Relaxed structures: P-62m Pd2Si(11-21) on Fm-3m Al(111)

1 cell of Pd2Si(11-21) on 8 of Al(111), with [2-1-1-3] along [2-31]; the film is strained by +2.4% and +0.5% in the plane and −0.9% along its normal. The learned potential PET-MAD placed the film on the substrate, for up to three pairs of terminations. DFT then relaxed up to 6 Å on each side of the interface, with the rest of the substrate held and the rest of the film rigid, and the same atoms of each slab alone.

The interface (48 Al, 30 Pd and 15 Si atoms), relaxed in r2SCAN+rVV10:
93
Lattice="-1.4063 7.3076 0 -7.0317 -2.4359 0 0 0 38.4" pbc="T T F"
Al -5.627 -1.633 7.381
Al -7.034 0.803 7.381
Al -4.221 0.803 7.381
Al -1.408 0.803 7.381
Al -5.627 3.239 7.381
Al -2.814 3.239 7.381
Al -4.221 5.675 7.381
Al -1.408 5.675 7.381
Al -7.03 -0.816 9.7
Al -4.217 -0.816 9.7
Al -5.624 1.62 9.7
Al -2.811 1.62 9.7
Al -7.03 4.056 9.7
Al -4.217 4.056 9.7
Al -1.405 4.056 9.7
Al -2.811 6.492 9.7
Al -5.625 0 11.996
Al -2.813 0 11.996
Al 0 0 11.996
Al -7.032 2.436 11.996
Al -4.219 2.436 11.996
Al -1.406 2.436 11.996
Al -5.625 4.872 11.996
Al -2.813 4.872 11.996
Al -5.625 -1.624 14.293
Al -7.032 0.812 14.293
Al -4.219 0.812 14.293
Al -1.406 0.812 14.293
Al -5.625 3.248 14.293
Al -2.813 3.248 14.293
Al -4.219 5.684 14.293
Al -1.406 5.684 14.293
Al -4.218 -0.831 16.541
Al -5.639 1.629 16.539
Al -7.039 4.031 16.545
Al -7.046 -0.835 16.555
Al -2.784 1.583 16.581
Al -1.397 4.05 16.576
Al -4.192 4.052 16.557
Al -2.832 6.471 16.558
Al -5.587 0.069 18.705
Al -4.13 2.383 18.738
Al -0.087 0.021 18.759
Al -5.653 4.86 18.75
Al -2.839 4.874 18.828
Al -2.854 -0.044 18.926
Al -1.344 2.449 18.883
Al -7.065 2.51 18.922
Si -5.218 3.199 20.816
Pd -2.72 3.327 20.863
Pd -7.26 4.614 20.872
Si -6.551 -0.348 20.98
Pd -1.514 0.704 20.994
Pd -4.407 0.862 21.016
Pd -4.539 5.552 20.996
Pd -7.095 1.926 21.625
Si -2.204 5.706 21.716
Si -2.804 1.756 22.942
Si -4.661 -1.458 22.973
Pd -5.096 3.562 23.203
Pd -7.36 -0.409 23.254
Pd -2.276 -0.657 23.518
Pd -2.306 4.08 23.541
Pd -7.836 4.228 23.55
Pd -4.776 0.743 23.918
Si -6.94 1.989 24.105
Si -0.58 0.471 25.341
Si -3.843 4.544 25.347
Pd -4.946 -1.675 25.473
Pd -2.76 2.083 25.458
Pd -7.019 0.317 25.878
Pd -5.527 2.898 25.879
Pd -1.394 5.286 25.927
Pd -2.439 -0.606 26.399
Si -4.622 0.654 26.43
Si -1.616 3.247 27.563
Si -6.765 4.065 27.563
Pd -0.47 0.848 27.865
Pd -4.118 4.271 27.866
Pd -4.742 -1.003 28.192
Pd -3.247 1.591 28.191
Pd -6.15 1.535 28.257
Pd -1.593 5.404 28.625
Si -2.333 -0.661 28.866
Pd -1.588 2.895 30.02
Pd -6.448 4.214 30.02
Si -6.212 -0.607 30.07
Si -4.323 2.671 30.066
Pd -3.843 0.21 30.518
Pd -0.766 0.116 30.578
Pd -3.632 4.902 30.579
Pd -6.243 1.591 31.018
Si -1.253 5.206 30.992

The strained slab of P-62m Pd2Si(11-21) alone (30 Pd and 15 Si atoms), relaxed in r2SCAN+rVV10:
45
Lattice="-1.4063 7.3076 0 -7.0317 -2.4359 0 0 0 24" pbc="T T F"
Si -4.915 3.036 6.905
Si -6.512 -0.481 7.012
Pd -2.542 3.074 7.016
Pd -7.039 4.569 6.957
Pd -4.311 0.617 7.244
Pd -4.325 5.326 7.221
Pd -1.343 0.486 7.313
Si -1.967 5.521 7.439
Pd -6.867 1.843 7.651
Si -4.731 -1.389 8.838
Si -2.769 1.671 8.946
Pd -7.362 -0.359 9.32
Pd -5.177 3.656 9.31
Pd -2.313 4.122 9.54
Pd -7.943 4.24 9.537
Pd -2.415 -0.749 9.664
Pd -4.814 0.798 10.006
Si -6.962 2.032 10.113
Si -3.842 4.543 11.348
Pd -4.909 -1.686 11.443
Si -0.564 0.477 11.365
Pd -2.722 2.064 11.449
Pd -7 0.315 11.913
Pd -5.508 2.896 11.914
Pd -1.375 5.284 11.961
Pd -2.42 -0.608 12.434
Si -4.603 0.652 12.465
Si -1.596 3.245 13.598
Si -6.746 4.063 13.598
Pd -0.451 0.846 13.9
Pd -4.099 4.269 13.901
Pd -4.723 -1.005 14.227
Pd -3.228 1.589 14.225
Pd -6.131 1.533 14.292
Pd -1.574 5.402 14.659
Si -2.314 -0.663 14.901
Si -6.192 -0.609 16.105
Si -4.304 2.669 16.101
Pd -1.569 2.893 16.055
Pd -6.429 4.212 16.055
Pd -0.747 0.114 16.613
Pd -3.824 0.208 16.553
Pd -3.613 4.9 16.613
Si -1.234 5.204 17.027
Pd -6.223 1.589 17.053
